Relaxed structures from a DFT study of an adlayer of acac on Ni/Si-terminated NiSi(010) (axes b < a < c)

They can include metastable forms and reference structures, such as a clean host or a free molecule. Learned potentials proposed many of the starting structures, and made any amorphous part.

A slab (C35H49Ni60O14Si60), relaxed in rev-vdW-DF2 with the first 48 atoms held:
218
Lattice="15.2252 0 0 -4.7476 11.3801 0 0 0 27.5" pbc="T T F"
Ni 6.304 1.151 6
Ni 13.917 1.151 6
Ni 0.941 2.584 6
Ni 8.554 2.584 6
Si 3.21 2.788 6
Si 10.822 2.788 6
Si -1.292 3.429 6
Si 6.32 3.429 6
Ni 2.184 4.944 6
Ni 9.797 4.944 6
Ni 4.434 6.378 6
Ni 12.046 6.378 6
Si -0.91 6.582 6
Si 6.702 6.582 6
Si 2.2 7.222 6
Si 9.813 7.222 6
Ni -1.936 8.738 6
Ni 5.677 8.738 6
Ni 0.314 10.171 6
Ni 7.926 10.171 6
Si 2.582 10.375 6
Si 10.195 10.375 6
Si -1.92 11.015 6
Si 5.693 11.015 6
Si 4.785 0.365 7.682
Si 12.397 0.365 7.682
Si 0.283 1.005 7.682
Si 7.895 1.005 7.682
Ni 2.552 1.209 7.682
Ni 10.164 1.209 7.682
Ni 4.801 2.643 7.682
Ni 12.414 2.643 7.682
Si 0.665 4.158 7.682
Si 8.277 4.158 7.682
Si 3.775 4.798 7.682
Si 11.388 4.798 7.682
Ni -1.569 5.003 7.682
Ni 6.044 5.003 7.682
Ni 0.681 6.436 7.682
Ni 8.294 6.436 7.682
Si 4.157 7.952 7.682
Si 11.77 7.952 7.682
Si -0.345 8.592 7.682
Si 7.268 8.592 7.682
Ni 1.924 8.796 7.682
Ni 9.537 8.796 7.682
Ni -3.439 10.229 7.682
Ni 4.174 10.229 7.682
Ni 0.967 2.57 9.33
Si 10.79 2.763 9.322
Si -1.265 3.375 9.3
Ni 4.451 6.372 9.35
Si -0.933 6.625 9.305
Ni 0.319 10.179 9.344
Si 2.57 10.376 9.344
Si 10.159 10.379 9.326
Si -1.892 11.034 9.334
Si 5.714 10.972 9.329
Ni 13.892 1.113 9.377
Ni 6.296 1.153 9.382
Ni 8.517 2.573 9.356
Si 3.245 2.819 9.364
Si 6.296 3.46 9.408
Ni 2.208 4.943 9.411
Ni 9.755 4.924 9.378
Ni 12.02 6.382 9.369
Si 6.71 6.549 9.393
Si 2.225 7.237 9.36
Si 9.755 7.219 9.371
Ni 5.689 8.693 9.41
Ni -1.928 8.759 9.376
Ni 7.913 10.135 9.357
Si 11.448 4.68 10.907
Ni -1.547 4.983 10.926
Si 11.68 8.045 10.944
Ni -3.448 10.283 10.938
Si 0.329 1.011 11.019
Ni 2.575 1.247 11.012
Ni 10.174 1.171 10.995
Ni 12.409 2.598 10.984
Si 0.587 4.149 10.978
Ni 0.659 6.475 10.953
Si -0.256 8.66 11.039
Ni 4.173 10.209 10.973
Si 12.34 0.289 11.091
Si 4.735 0.377 11.059
Si 7.933 0.987 11.051
Ni 4.814 2.692 11.104
Si 8.24 4.128 11.078
Si 3.895 4.902 11.084
Ni 8.245 6.46 11.106
Si 4.137 7.886 11.101
Si 7.308 8.641 11.127
Ni 1.976 8.797 11.121
Ni 9.531 8.82 11.098
Ni 6.105 5.005 11.268
Ni 2.132 4.915 12.333
Ni 12.007 6.329 12.264
Ni 13.889 1.149 12.442
Ni 9.858 4.867 12.393
Ni -1.979 8.709 12.384
Ni 6.282 1.095 12.532
Si -1.05 6.664 12.459
Ni 5.634 8.698 12.518
Si 10.816 2.778 12.565
Si 3.106 2.899 12.601
Si -1.29 3.393 12.571
Si 9.932 7.115 12.608
Si 2.556 10.439 12.632
Si 10.126 10.478 12.643
Si -1.985 10.971 12.639
Ni 8.545 2.526 12.695
Ni 0.843 2.597 12.658
Si 2.09 7.134 12.664
Ni 0.223 10.192 12.695
Si 5.642 10.962 12.684
Si 6.385 3.318 12.791
Si 6.576 6.678 12.798
Ni 7.836 10.209 12.811
Ni 4.247 6.431 12.896
H 0.364 5.215 13.664
H 5.029 1.162 13.798
O 13.446 4.046 14.136
O -4.187 10.415 14.06
O 3.372 10.426 14.096
O 11.072 2.244 14.168
O 7.633 6.577 14.188
O 10.105 7.81 14.171
C -3.107 11.359 14.236
O 3.219 2.464 14.253
C -0.312 5.863 14.286
O 1.418 7.468 14.278
C 4.535 11.281 14.289
C 1.065 1.361 14.364
C 8.859 1.327 14.483
O 6.045 3.432 14.545
C 9.744 2.388 14.592
C 1.839 2.504 14.556
O 8.011 9.777 14.748
O 0.436 10.202 14.701
C 5.602 1.122 14.764
C -1.413 5.097 14.801
O 4.032 5.877 14.799
H 13.317 0.911 14.854
H 0.107 1.364 14.892
C 0.446 6.905 14.931
H 9.947 4.482 14.992
H 7.936 1.421 15.052
C 5.927 2.353 15.314
H 1.857 4.521 15.308
C 10.033 7.58 15.445
C 0.703 11.22 15.402
C 9.533 3.579 15.469
C 7.812 6.484 15.475
H 3.654 8.355 15.529
H 5.558 9.779 15.463
C 1.461 3.531 15.569
H -1.96 10.053 15.563
C 5.186 10.808 15.578
C -2.432 11.044 15.57
H 0.375 3.542 15.725
H 8.471 3.749 15.678
H 11.908 5.391 15.652
H -3.177 8.194 15.741
H 10.772 0.089 15.828
H 3.086 0.42 15.768
C 13.304 0.427 15.842
H 6.104 5.295 15.835
C 8.191 10.462 15.831
C 12.961 5.371 15.98
C 3.818 6.296 16.003
C 9.026 6.847 16.057
C 6.69 6.076 16.33
C 0.231 7.411 16.31
H -0.677 8.04 16.342
C 11.08 8.257 16.258
H 10.829 9.327 16.311
H 10.074 3.422 16.422
H 6.009 6.945 16.446
C 3.683 7.639 16.356
H 4.442 10.811 16.39
H -3.18 11.098 16.38
H 1.91 3.225 16.531
H 3.918 4.225 16.484
H -2.018 6.297 16.5
H 1.089 8.026 16.599
O 13.86 2.518 16.718
H 13.066 4.498 16.654
C 6.232 2.589 16.766
H 7.311 8.79 16.829
C 13.598 1.307 16.93
H 6.687 3.572 16.902
C 0.797 11.003 16.881
C 3.779 5.168 17.021
H 0.095 6.58 17.02
H 9.1 6.72 17.136
C 7.861 9.696 17.102
H 0.283 10.069 17.13
H 6.913 1.824 17.163
H 1.853 10.862 17.178
H 7.032 5.772 17.328
H 11.145 7.842 17.273
H 5.309 2.554 17.367
H 5.103 0.44 17.461
H 2.823 5.133 17.562
C 3.53 8.233 17.658
H 8.762 9.402 17.661
H 4.571 5.275 17.773
O 3.29 9.457 17.778
H 7.231 10.292 17.773
C 13.653 0.85 18.384
H 9.473 11.299 18.519
H 12.642 0.68 18.786
H 14.125 1.652 18.964
H 4.643 6.936 19.034
C 3.676 7.456 18.963
H 2.889 6.696 19.085
H 3.599 8.178 19.784

A slab (C35H49Ni60O14Si60), relaxed in rev-vdW-DF2 with the first 48 atoms held:
218
Lattice="15.2252 0 0 -4.7476 11.3801 0 0 0 27.5" pbc="T T F"
Ni 6.304 1.151 6
Ni 13.917 1.151 6
Ni 0.941 2.584 6
Ni 8.554 2.584 6
Si 3.21 2.788 6
Si 10.822 2.788 6
Si -1.292 3.429 6
Si 6.32 3.429 6
Ni 2.184 4.944 6
Ni 9.797 4.944 6
Ni 4.434 6.378 6
Ni 12.046 6.378 6
Si -0.91 6.582 6
Si 6.702 6.582 6
Si 2.2 7.222 6
Si 9.813 7.222 6
Ni -1.936 8.738 6
Ni 5.677 8.738 6
Ni 0.314 10.171 6
Ni 7.926 10.171 6
Si 2.582 10.375 6
Si 10.195 10.375 6
Si -1.92 11.015 6
Si 5.693 11.015 6
Si 4.785 0.365 7.682
Si 12.397 0.365 7.682
Si 0.283 1.005 7.682
Si 7.895 1.005 7.682
Ni 2.552 1.209 7.682
Ni 10.164 1.209 7.682
Ni 4.801 2.643 7.682
Ni 12.414 2.643 7.682
Si 0.665 4.158 7.682
Si 8.277 4.158 7.682
Si 3.775 4.798 7.682
Si 11.388 4.798 7.682
Ni -1.569 5.003 7.682
Ni 6.044 5.003 7.682
Ni 0.681 6.436 7.682
Ni 8.294 6.436 7.682
Si 4.157 7.952 7.682
Si 11.77 7.952 7.682
Si -0.345 8.592 7.682
Si 7.268 8.592 7.682
Ni 1.924 8.796 7.682
Ni 9.537 8.796 7.682
Ni -3.439 10.229 7.682
Ni 4.174 10.229 7.682
Ni 0.968 2.57 9.33
Si 10.791 2.763 9.322
Si -1.265 3.375 9.3
Ni 4.451 6.372 9.35
Si -0.933 6.625 9.305
Ni 0.319 10.179 9.344
Si 2.57 10.376 9.345
Si 10.159 10.379 9.326
Si -1.891 11.034 9.333
Si 5.715 10.972 9.329
Ni 13.893 1.113 9.377
Ni 6.297 1.153 9.382
Ni 8.518 2.573 9.356
Si 3.245 2.819 9.364
Si 6.296 3.46 9.408
Ni 2.208 4.943 9.411
Ni 9.755 4.924 9.378
Ni 12.021 6.382 9.369
Si 6.71 6.549 9.393
Si 2.225 7.237 9.36
Si 9.755 7.219 9.371
Ni 5.689 8.693 9.41
Ni -1.927 8.759 9.376
Ni 7.913 10.135 9.357
Si 11.449 4.68 10.907
Ni -1.547 4.983 10.926
Si 11.68 8.044 10.945
Ni -3.447 10.283 10.938
Si 0.33 1.011 11.019
Ni 2.575 1.247 11.012
Ni 10.174 1.171 10.995
Ni 12.409 2.598 10.984
Si 0.588 4.149 10.978
Ni 0.659 6.475 10.953
Si -0.256 8.66 11.039
Ni 4.173 10.209 10.973
Si 12.341 0.289 11.091
Si 4.736 0.377 11.059
Si 7.933 0.987 11.051
Ni 4.814 2.692 11.104
Si 8.241 4.128 11.078
Si 3.896 4.902 11.084
Ni 8.246 6.459 11.106
Si 4.138 7.886 11.101
Si 7.309 8.641 11.127
Ni 1.976 8.797 11.122
Ni 9.532 8.819 11.098
Ni 6.105 5.004 11.268
Ni 2.133 4.915 12.333
Ni 12.008 6.329 12.264
Ni 13.889 1.149 12.442
Ni 9.858 4.867 12.393
Ni -1.978 8.709 12.384
Ni 6.283 1.095 12.533
Si -1.05 6.663 12.46
Ni 5.635 8.698 12.518
Si 10.817 2.779 12.565
Si 3.107 2.899 12.601
Si -1.289 3.392 12.571
Si 9.933 7.115 12.607
Si 2.557 10.439 12.632
Si 10.126 10.478 12.643
Si -1.984 10.971 12.639
Ni 8.546 2.526 12.695
Ni 0.844 2.596 12.657
Si 2.09 7.133 12.664
Ni 0.224 10.192 12.695
Si 5.643 10.962 12.684
Si 6.385 3.317 12.791
Si 6.577 6.678 12.798
Ni 7.837 10.209 12.811
Ni 4.248 6.431 12.896
H 0.365 5.215 13.664
H 5.03 1.161 13.798
O 13.449 4.044 14.137
O -4.186 10.415 14.06
O 3.374 10.426 14.097
O 11.074 2.244 14.167
O 7.634 6.578 14.188
O 10.106 7.811 14.17
C -3.106 11.358 14.236
O 3.22 2.463 14.253
C -0.31 5.862 14.287
O 1.42 7.467 14.278
C 4.536 11.281 14.289
C 1.066 1.361 14.363
C 8.86 1.327 14.484
O 6.046 3.432 14.545
C 9.745 2.389 14.592
C 1.841 2.503 14.556
O 8.011 9.778 14.749
O 0.438 10.202 14.701
C 5.604 1.122 14.764
C -1.41 5.095 14.802
O 4.033 5.877 14.799
H 13.31 0.914 14.858
H 0.108 1.363 14.891
C 0.449 6.904 14.932
H 9.949 4.482 14.993
H 7.937 1.422 15.053
C 5.928 2.352 15.315
H 1.859 4.52 15.308
C 10.036 7.579 15.444
C 0.705 11.219 15.402
C 9.535 3.579 15.47
C 7.814 6.484 15.474
H 3.654 8.356 15.527
H 5.56 9.78 15.464
C 1.463 3.531 15.569
H -1.959 10.052 15.563
C 5.189 10.808 15.577
C -2.431 11.044 15.569
H 0.378 3.542 15.726
H 8.473 3.749 15.679
H 11.912 5.389 15.656
H -3.173 8.189 15.738
H 10.776 0.09 15.827
H 3.088 0.419 15.767
C 13.309 0.426 15.843
H 6.107 5.294 15.835
C 8.197 10.46 15.831
C 12.964 5.367 15.983
C 3.823 6.298 16.003
C 9.029 6.847 16.056
C 6.694 6.075 16.33
C 0.235 7.408 16.312
H -0.673 8.037 16.346
C 11.085 8.253 16.256
H 10.837 9.325 16.309
H 10.077 3.421 16.422
H 6.012 6.944 16.447
C 3.689 7.642 16.355
H 4.446 10.813 16.391
H -3.178 11.097 16.38
H 1.913 3.224 16.531
H 3.917 4.227 16.486
H -2.013 6.291 16.505
H 1.094 8.023 16.601
O 13.866 2.514 16.726
H 13.07 4.492 16.654
C 6.233 2.588 16.766
H 7.305 8.797 16.831
C 13.618 1.299 16.933
H 6.688 3.571 16.902
C 0.8 11.001 16.881
C 3.782 5.171 17.022
H 0.101 6.577 17.021
H 9.104 6.718 17.135
C 7.867 9.694 17.102
H 0.285 10.068 17.13
H 6.914 1.824 17.163
H 1.856 10.859 17.177
H 7.036 5.771 17.328
H 11.15 7.839 17.27
H 5.311 2.553 17.367
H 5.108 0.439 17.462
H 2.827 5.14 17.565
C 3.545 8.236 17.658
H 8.769 9.388 17.654
H 4.576 5.275 17.773
O 3.296 9.459 17.778
H 7.249 10.296 17.78
C 13.713 0.828 18.38
H 9.53 11.272 18.49
H 12.713 0.661 18.81
H 14.206 1.621 18.953
H 4.686 6.947 19.017
C 3.715 7.463 18.962
H 2.933 6.701 19.1
H 3.65 8.188 19.782

A slab (C35H49Ni60O14Si60), relaxed in rev-vdW-DF2 with the first 48 atoms held:
218
Lattice="15.2252 0 0 -4.7476 11.3801 0 0 0 27.5" pbc="T T F"
Ni 6.304 1.151 6
Ni 13.917 1.151 6
Ni 0.941 2.584 6
Ni 8.554 2.584 6
Si 3.21 2.788 6
Si 10.822 2.788 6
Si -1.292 3.429 6
Si 6.32 3.429 6
Ni 2.184 4.944 6
Ni 9.797 4.944 6
Ni 4.434 6.378 6
Ni 12.046 6.378 6
Si -0.91 6.582 6
Si 6.702 6.582 6
Si 2.2 7.222 6
Si 9.813 7.222 6
Ni -1.936 8.738 6
Ni 5.677 8.738 6
Ni 0.314 10.171 6
Ni 7.926 10.171 6
Si 2.582 10.375 6
Si 10.195 10.375 6
Si -1.92 11.015 6
Si 5.693 11.015 6
Si 4.785 0.365 7.682
Si 12.397 0.365 7.682
Si 0.283 1.005 7.682
Si 7.895 1.005 7.682
Ni 2.552 1.209 7.682
Ni 10.164 1.209 7.682
Ni 4.801 2.643 7.682
Ni 12.414 2.643 7.682
Si 0.665 4.158 7.682
Si 8.277 4.158 7.682
Si 3.775 4.798 7.682
Si 11.388 4.798 7.682
Ni -1.569 5.003 7.682
Ni 6.044 5.003 7.682
Ni 0.681 6.436 7.682
Ni 8.294 6.436 7.682
Si 4.157 7.952 7.682
Si 11.77 7.952 7.682
Si -0.345 8.592 7.682
Si 7.268 8.592 7.682
Ni 1.924 8.796 7.682
Ni 9.537 8.796 7.682
Ni -3.439 10.229 7.682
Ni 4.174 10.229 7.682
Ni 0.968 2.57 9.33
Si 10.79 2.763 9.322
Si -1.265 3.375 9.3
Ni 4.451 6.372 9.35
Si -0.933 6.625 9.305
Ni 0.319 10.179 9.344
Si 2.57 10.376 9.344
Si 10.159 10.379 9.326
Si -1.891 11.034 9.333
Si 5.715 10.972 9.329
Ni 13.893 1.113 9.377
Ni 6.297 1.153 9.382
Ni 8.517 2.573 9.357
Si 3.245 2.819 9.364
Si 6.296 3.46 9.408
Ni 2.208 4.943 9.411
Ni 9.755 4.924 9.378
Ni 12.021 6.382 9.368
Si 6.71 6.549 9.393
Si 2.225 7.237 9.36
Si 9.755 7.218 9.371
Ni 5.689 8.693 9.41
Ni -1.928 8.759 9.376
Ni 7.913 10.135 9.357
Si 11.448 4.68 10.907
Ni -1.547 4.983 10.926
Si 11.68 8.044 10.945
Ni -3.448 10.283 10.938
Si 0.329 1.01 11.019
Ni 2.575 1.247 11.012
Ni 10.174 1.171 10.995
Ni 12.409 2.598 10.984
Si 0.588 4.149 10.978
Ni 0.659 6.475 10.953
Si -0.256 8.66 11.039
Ni 4.173 10.208 10.973
Si 12.34 0.289 11.091
Si 4.735 0.377 11.059
Si 7.933 0.987 11.051
Ni 4.814 2.692 11.104
Si 8.24 4.128 11.078
Si 3.895 4.902 11.084
Ni 8.245 6.459 11.106
Si 4.137 7.886 11.101
Si 7.308 8.641 11.127
Ni 1.976 8.797 11.122
Ni 9.531 8.819 11.098
Ni 6.105 5.004 11.268
Ni 2.133 4.915 12.334
Ni 12.007 6.329 12.264
Ni 13.889 1.149 12.442
Ni 9.858 4.867 12.393
Ni -1.979 8.709 12.384
Ni 6.283 1.095 12.532
Si -1.05 6.663 12.46
Ni 5.634 8.698 12.518
Si 10.816 2.778 12.565
Si 3.107 2.899 12.601
Si -1.29 3.392 12.571
Si 9.932 7.115 12.608
Si 2.557 10.439 12.632
Si 10.126 10.478 12.642
Si -1.985 10.971 12.639
Ni 8.545 2.525 12.695
Ni 0.844 2.596 12.657
Si 2.09 7.133 12.665
Ni 0.224 10.192 12.696
Si 5.642 10.962 12.684
Si 6.385 3.317 12.791
Si 6.576 6.678 12.798
Ni 7.836 10.209 12.811
Ni 4.247 6.431 12.897
H 0.364 5.214 13.665
H 5.03 1.162 13.798
O 13.448 4.044 14.137
O -4.186 10.414 14.06
O 3.373 10.426 14.097
O 11.073 2.244 14.167
O 7.632 6.578 14.189
O 10.104 7.81 14.171
C -3.107 11.358 14.236
O 3.219 2.463 14.253
C -0.311 5.862 14.287
O 1.418 7.468 14.278
C 4.536 11.281 14.289
C 1.065 1.36 14.363
C 8.86 1.327 14.484
O 6.046 3.432 14.545
C 9.745 2.389 14.592
C 1.84 2.503 14.556
O 8.01 9.778 14.748
O 0.436 10.203 14.701
C 5.603 1.123 14.765
C -1.412 5.096 14.802
O 4.033 5.878 14.799
H 13.308 0.915 14.856
H 0.107 1.363 14.89
C 0.446 6.905 14.932
H 9.948 4.482 14.991
H 7.936 1.422 15.052
C 5.927 2.353 15.315
H 1.857 4.52 15.31
C 10.034 7.579 15.445
C 0.703 11.22 15.403
C 9.534 3.58 15.469
C 7.812 6.485 15.476
H 3.654 8.356 15.53
H 5.559 9.779 15.463
C 1.462 3.529 15.57
H -1.961 10.052 15.564
C 5.188 10.808 15.578
C -2.432 11.044 15.57
H 0.376 3.54 15.727
H 8.472 3.75 15.678
H 11.908 5.392 15.651
H -3.175 8.191 15.738
H 10.774 0.089 15.828
H 3.086 0.419 15.768
C 13.309 0.426 15.842
H 6.106 5.294 15.837
C 8.196 10.461 15.831
C 12.96 5.369 15.981
C 3.818 6.297 16.004
C 9.027 6.848 16.057
C 6.691 6.077 16.331
C 0.23 7.411 16.311
H -0.677 8.04 16.342
C 11.083 8.255 16.256
H 10.833 9.326 16.309
H 10.076 3.423 16.421
H 6.009 6.945 16.448
C 3.683 7.64 16.357
H 4.445 10.812 16.39
H -3.18 11.098 16.38
H 1.911 3.222 16.532
H 3.919 4.226 16.485
H -2.018 6.293 16.503
H 1.089 8.026 16.6
O 13.863 2.516 16.725
H 13.063 4.494 16.652
C 6.233 2.588 16.766
H 7.306 8.797 16.832
C 13.618 1.3 16.931
H 6.689 3.571 16.902
C 0.796 11.003 16.882
C 3.779 5.169 17.021
H 0.094 6.581 17.021
H 9.102 6.72 17.136
C 7.868 9.695 17.102
H 0.28 10.07 17.131
H 6.914 1.823 17.163
H 1.851 10.861 17.179
H 7.033 5.772 17.329
H 11.148 7.841 17.271
H 5.311 2.554 17.367
H 5.102 0.441 17.462
H 2.823 5.134 17.563
C 3.53 8.234 17.66
H 8.77 9.39 17.654
H 4.572 5.276 17.774
O 3.29 9.458 17.779
H 7.25 10.297 17.78
C 13.717 0.828 18.378
H 9.535 11.272 18.486
H 12.719 0.661 18.811
H 14.212 1.622 18.95
H 4.643 6.937 19.035
C 3.675 7.456 18.965
H 2.888 6.696 19.086
H 3.597 8.178 19.785

A slab (C35H49Ni60O14Si60), relaxed in rev-vdW-DF2 with the first 48 atoms held:
218
Lattice="15.2252 0 0 -4.7476 11.3801 0 0 0 27.5" pbc="T T F"
Ni 6.304 1.151 6
Ni 13.917 1.151 6
Ni 0.941 2.584 6
Ni 8.554 2.584 6
Si 3.21 2.788 6
Si 10.822 2.788 6
Si -1.292 3.429 6
Si 6.32 3.429 6
Ni 2.184 4.944 6
Ni 9.797 4.944 6
Ni 4.434 6.378 6
Ni 12.046 6.378 6
Si -0.91 6.582 6
Si 6.702 6.582 6
Si 2.2 7.222 6
Si 9.813 7.222 6
Ni -1.936 8.738 6
Ni 5.677 8.738 6
Ni 0.314 10.171 6
Ni 7.926 10.171 6
Si 2.582 10.375 6
Si 10.195 10.375 6
Si -1.92 11.015 6
Si 5.693 11.015 6
Si 4.785 0.365 7.682
Si 12.397 0.365 7.682
Si 0.283 1.005 7.682
Si 7.895 1.005 7.682
Ni 2.552 1.209 7.682
Ni 10.164 1.209 7.682
Ni 4.801 2.643 7.682
Ni 12.414 2.643 7.682
Si 0.665 4.158 7.682
Si 8.277 4.158 7.682
Si 3.775 4.798 7.682
Si 11.388 4.798 7.682
Ni -1.569 5.003 7.682
Ni 6.044 5.003 7.682
Ni 0.681 6.436 7.682
Ni 8.294 6.436 7.682
Si 4.157 7.952 7.682
Si 11.77 7.952 7.682
Si -0.345 8.592 7.682
Si 7.268 8.592 7.682
Ni 1.924 8.796 7.682
Ni 9.537 8.796 7.682
Ni -3.439 10.229 7.682
Ni 4.174 10.229 7.682
Ni 0.962 2.572 9.332
Ni 8.533 2.583 9.338
Si 10.804 2.78 9.315
Si -1.265 3.381 9.303
Si -0.93 6.625 9.311
Ni 0.31 10.168 9.34
Si 2.563 10.363 9.341
Si 10.161 10.376 9.329
Si -1.901 11.025 9.327
Si 5.729 10.963 9.315
Ni 6.295 1.145 9.386
Ni 13.893 1.116 9.373
Si 3.238 2.824 9.362
Si 6.291 3.455 9.406
Ni 2.205 4.945 9.416
Ni 9.759 4.932 9.376
Ni 4.443 6.37 9.364
Ni 12.022 6.388 9.37
Si 6.705 6.548 9.393
Si 2.222 7.236 9.364
Si 9.749 7.223 9.378
Ni 5.688 8.685 9.407
Ni -1.928 8.753 9.385
Ni 7.918 10.13 9.357
Si 11.451 4.69 10.908
Ni -1.546 4.989 10.936
Ni 4.192 10.188 10.95
Ni -3.453 10.282 10.946
Si 4.681 0.353 11.049
Si 0.314 1.006 11.02
Si 8.004 0.971 10.98
Ni 2.552 1.238 10.999
Ni 10.213 1.183 10.966
Ni 12.419 2.606 10.988
Si 0.594 4.153 10.989
Ni 0.656 6.478 10.967
Si 11.676 8.044 10.955
Si 12.359 0.291 11.087
Ni 4.794 2.692 11.088
Si 8.221 4.142 11.058
Si 3.886 4.916 11.114
Ni 8.23 6.468 11.116
Si 4.137 7.866 11.128
Si 7.296 8.637 11.133
Si -0.254 8.683 11.069
Ni 1.977 8.786 11.128
Ni 9.522 8.815 11.108
Ni 6.092 5.008 11.268
Ni 6.31 1.11 12.314
Ni 11.994 6.333 12.282
Ni 2.13 4.905 12.371
Ni 9.843 4.877 12.372
Ni -1.986 8.716 12.399
Ni 13.886 1.151 12.459
Si -1.06 6.67 12.468
Ni 5.627 8.702 12.533
Ni 8.539 2.541 12.644
Si 10.81 2.799 12.553
Si 3.111 2.868 12.589
Si -1.286 3.398 12.581
Si 9.914 7.118 12.628
Si 2.562 10.457 12.59
Si 10.111 10.471 12.64
Ni 0.84 2.589 12.656
Si 2.069 7.132 12.689
Ni 0.222 10.22 12.744
Si -1.991 10.98 12.663
Si 5.64 10.977 12.658
Si 6.368 3.292 12.777
Si 6.54 6.666 12.816
Ni 7.825 10.208 12.81
Ni 4.212 6.434 12.977
H 0.363 5.24 13.684
H 6.27 0.9 14.012
O -4.213 10.394 14.061
O 3.368 10.483 14.063
O 11.05 2.309 14.169
O 3.22 2.374 14.217
O 13.456 4.048 14.151
O 7.585 6.549 14.208
O 10.045 7.776 14.209
C -3.142 11.343 14.245
C 4.528 11.345 14.244
C -0.319 5.876 14.311
O 1.379 7.508 14.287
C 1.039 1.347 14.367
C 8.833 1.383 14.437
C 1.845 2.471 14.533
O 5.952 3.406 14.479
C 9.713 2.443 14.57
O 7.984 9.765 14.745
H 13.365 0.871 14.844
C -1.409 5.096 14.824
O 0.423 10.228 14.796
H 0.092 1.378 14.911
C 5.739 1.098 14.964
H 7.92 1.472 15.029
H 9.836 4.541 14.996
O 3.849 6.059 15.02
C 0.426 6.932 14.952
H 1.966 4.494 15.235
C 5.578 2.409 15.305
C 1.524 3.531 15.529
C 9.468 3.613 15.463
C 7.743 6.431 15.494
C 9.952 7.558 15.485
H 3.653 8.694 15.472
H 5.565 9.889 15.465
C 5.209 10.926 15.531
H -2.011 10.031 15.575
C -2.481 11.024 15.582
C 0.624 11.223 15.552
H 10.813 0.209 15.71
H 0.444 3.594 15.703
H 8.4 3.724 15.695
H 11.917 5.308 15.715
H 3.039 0.395 15.785
C 13.309 0.402 15.839
H 6.007 5.242 15.783
H -3.259 8.164 15.804
C 8.159 10.448 15.829
C 12.976 5.348 16.017
C 8.941 6.824 16.092
C 3.703 6.674 16.153
H 4.392 3.817 16.303
C 6.622 5.965 16.328
C 0.212 7.446 16.328
C 10.99 8.241 16.304
H 10.747 9.315 16.334
H 10.031 3.462 16.404
H -0.693 8.079 16.355
C 3.744 8.052 16.352
H 4.496 11.006 16.364
H -3.235 11.078 16.386
H 1.971 3.217 16.491
H -2.036 6.294 16.516
H 5.973 6.843 16.529
C 4.95 2.913 16.558
H 1.07 8.068 16.61
O 13.936 2.48 16.695
H 13.14 4.494 16.703
H 7.241 8.788 16.812
C 13.601 1.289 16.921
H 4.265 2.181 16.997
H 2.779 4.938 17.031
H 0.076 6.622 17.044
C 0.598 10.997 17.028
C 7.783 9.695 17.095
H 9.009 6.696 17.171
H 5.719 3.168 17.307
H 6.974 5.564 17.288
H 11.036 7.844 17.326
H -0.199 10.294 17.307
H 1.577 10.541 17.287
C 3.386 5.786 17.35
H 5.257 0.54 17.608
C 3.765 8.725 17.627
H 8.662 9.409 17.692
H 7.129 10.303 17.733
H 4.3 5.379 17.809
O 3.346 9.897 17.766
H 2.833 6.326 18.126
C 13.558 0.862 18.384
H 9.356 11.307 18.571
H 12.521 0.71 18.723
H 5.05 7.243 18.684
C 4.424 8.124 18.869
H 14.003 1.669 18.978
H 5.043 8.921 19.307
H 3.663 7.865 19.621
